Relaxed surfaces of CaMnO3 (Pnma)

Miller indices refer to the conventional cell with roughly a = 5.4 Å, b = 7.6 Å, c = 5.3 Å. A slab's termination, or an adsorbate's site, needn't be the most stable one. Unless it was free, the lattice is the bulk crystal's, which may come from another functional.

A (121) slab (12 Ca, 12 Mn and 36 O atoms), relaxed in HSE06+D4 with the first 36 atoms held:
60
Lattice="7.4303 0 0 -0.0399 10.5007 0 0 0 22.5968" pbc="T T F"
O 3.681 1.562 6.427
O 7.367 3.683 6.432
O 3.787 6.804 6.466
O 7.338 8.918 6.47
O 1.863 5.241 7.118
Ca 1.851 2.664 7.246
Ca 5.547 2.639 7.35
O 1.874 10.306 7.289
O 5.633 0.217 7.423
Ca 1.912 7.892 7.372
Mn 3.705 0.194 7.486
Mn 0.053 5.046 7.493
Mn 3.679 5.436 7.508
Ca 5.624 7.774 7.469
Mn -0.023 10.294 7.501
O 5.576 5.223 7.566
O 0.284 1.542 8.505
O 3.52 3.673 8.485
O 0.147 6.816 8.458
O 3.86 8.924 8.46
O 0.201 4.197 9.049
O 3.541 1.031 9.053
O 3.547 6.278 9.065
O 7.285 9.462 9.073
O 5.592 2.587 9.679
Ca 5.518 0.099 9.918
Mn 0.02 2.614 10.048
Mn 3.735 2.614 10.048
Ca 5.688 5.209 10.009
O 5.573 7.593 10.027
Mn 0 7.865 10.048
Mn 3.715 7.865 10.048
Ca 1.782 0.019 10.087
O 1.857 8.137 10.069
Ca 1.953 5.13 10.179
O 1.878 2.641 10.418
O 7.275 1.029 11.033
O 3.926 4.199 11.029
O 0.149 6.268 11.012
O 3.885 9.451 11.02
O 3.943 1.566 11.6
O 7.185 3.675 11.579
O 3.567 6.818 11.624
O 7.292 8.903 11.629
O 1.896 0 12.503
Mn 7.423 0.182 12.577
O 1.839 5 12.636
Mn 3.775 5.04 12.582
Mn 0.033 5.433 12.57
Ca 1.811 7.963 12.609
Mn 3.755 10.294 12.564
Ca 1.93 2.597 12.726
Ca 5.524 7.834 12.695
Ca 5.621 2.552 12.822
O 5.556 5.443 12.751
O 5.571 10.497 12.93
O 0.108 1.533 13.63
O 3.807 3.686 13.636
O 0.106 6.788 13.6
O 3.652 8.942 13.601

A (121) slab with H added as an adsorbate (12 Ca, 1 H, 12 Mn and 36 O atoms, net moment 1 μB), relaxed in HSE06+D4 with the first 36 atoms held:
61
Lattice="7.4303 0 0 -0.0399 10.5007 0 0 0 22.5968" pbc="T T F"
O 3.681 1.562 6.427
O 7.367 3.683 6.432
O 3.787 6.804 6.466
O 7.338 8.918 6.47
O 1.863 5.241 7.118
Ca 1.851 2.664 7.246
Ca 5.547 2.639 7.35
O 1.874 10.306 7.289
O 5.633 0.217 7.423
Ca 1.912 7.892 7.372
Mn 3.705 0.194 7.486
Mn 0.053 5.046 7.493
Mn 3.679 5.436 7.508
Ca 5.624 7.774 7.469
Mn -0.023 10.294 7.501
O 5.576 5.223 7.566
O 0.284 1.542 8.505
O 3.52 3.673 8.485
O 0.147 6.816 8.458
O 3.86 8.924 8.46
O 0.201 4.197 9.049
O 3.541 1.031 9.053
O 3.547 6.278 9.065
O 7.285 9.462 9.073
O 5.592 2.587 9.679
Ca 5.518 0.099 9.918
Mn 0.02 2.614 10.048
Mn 3.735 2.614 10.048
Ca 5.688 5.209 10.009
O 5.573 7.593 10.027
Mn 0 7.865 10.048
Mn 3.715 7.865 10.048
Ca 1.782 0.019 10.087
O 1.857 8.137 10.069
Ca 1.953 5.13 10.179
O 1.878 2.641 10.418
O 3.929 4.188 11.042
O 0.152 6.279 11.012
O 7.262 1.05 11.053
O 3.939 9.318 11.068
O 3.958 1.576 11.628
O 7.195 3.696 11.57
O 3.556 6.785 11.646
O 7.299 8.938 11.614
O 1.879 0.032 12.533
Ca 1.815 8.006 12.539
Mn 7.419 0.234 12.615
Mn 3.77 5.057 12.587
Mn 0.032 5.468 12.578
Ca 5.499 7.886 12.572
Mn 3.748 10.493 12.641
Ca 1.907 2.655 12.732
O 1.833 5.014 12.654
Ca 5.638 2.624 12.84
O 5.561 5.449 12.762
O 5.637 0.03 13.009
O 0.112 6.843 13.58
O 0.118 1.601 13.657
O 3.801 3.702 13.657
O 3.634 8.894 13.786
H 3.692 9.108 14.718
